Relaxed crystal structures

PaSnSb (P4/nmm), relaxed in r2SCAN+rVV10:
{"group": "P4/nmm", "origin": 2, "cell": {"a": 4.28, "c": 8.765}, "sites": [["Pa", "2c", 0.25, 0.25, 0.2827], ["Sn", "2a", 0.75, 0.25, 0], ["Sb", "2c", 0.25, 0.25, 0.6419]]}

PaBiSb (P4/nmm), relaxed in r2SCAN+rVV10:
{"group": "P4/nmm", "origin": 2, "cell": {"a": 4.371, "c": 8.841}, "sites": [["Pa", "2c", 0.25, 0.25, 0.2659], ["Sb", "2a", 0.75, 0.25, 0], ["Bi", "2c", 0.25, 0.25, 0.636]]}

LaZrSb (P4/nmm), relaxed in r2SCAN+rVV10:
{"group": "P4/nmm", "origin": 2, "cell": {"a": 4.394, "c": 8.726}, "sites": [["La", "2c", 0.25, 0.25, 0.3567], ["Zr", "2a", 0.75, 0.25, 0], ["Sb", "2c", 0.25, 0.25, 0.7601]]}

ThScSb (P4/nmm), relaxed in r2SCAN+rVV10:
{"group": "P4/nmm", "origin": 2, "cell": {"a": 4.357, "c": 8.545}, "sites": [["Th", "2c", 0.25, 0.25, 0.3582], ["Sc", "2a", 0.75, 0.25, 0], ["Sb", "2c", 0.25, 0.25, 0.7534]]}

ThPaSb (P4/nmm), relaxed in PBE:
{"group": "P4/nmm", "origin": 2, "cell": {"a": 4.381, "c": 8.945}, "sites": [["Th", "2c", 0.25, 0.25, 0.3575], ["Pa", "2a", 0.75, 0.25, 0], ["Sb", "2c", 0.25, 0.25, 0.7289]]}

PaSbTe (P4/nmm), relaxed in r2SCAN+rVV10:
{"group": "P4/nmm", "origin": 2, "cell": {"a": 4.347, "c": 9.058}, "sites": [["Pa", "2c", 0.25, 0.25, 0.2656], ["Sb", "2a", 0.75, 0.25, 0], ["Te", "2c", 0.25, 0.25, 0.6297]]}

PaSbTe (P4/nmm), no spin, relaxed in r2SCAN+rVV10:
{"group": "P4/nmm", "origin": 2, "cell": {"a": 4.319, "c": 8.883}, "sites": [["Pa", "2c", 0.25, 0.25, 0.2664], ["Sb", "2a", 0.75, 0.25, 0], ["Te", "2c", 0.25, 0.25, 0.6333]]}

PaPbSb (P4/nmm), relaxed in r2SCAN+rVV10:
{"group": "P4/nmm", "origin": 2, "cell": {"a": 4.346, "c": 8.821}, "sites": [["Pa", "2c", 0.25, 0.25, 0.2892], ["Pb", "2a", 0.75, 0.25, 0], ["Sb", "2c", 0.25, 0.25, 0.643]]}

ThZrSb (P4/nmm), relaxed in r2SCAN+rVV10:
{"group": "P4/nmm", "origin": 2, "cell": {"a": 4.333, "c": 8.595}, "sites": [["Th", "2c", 0.25, 0.25, 0.3605], ["Zr", "2a", 0.75, 0.25, 0], ["Sb", "2c", 0.25, 0.25, 0.754]]}
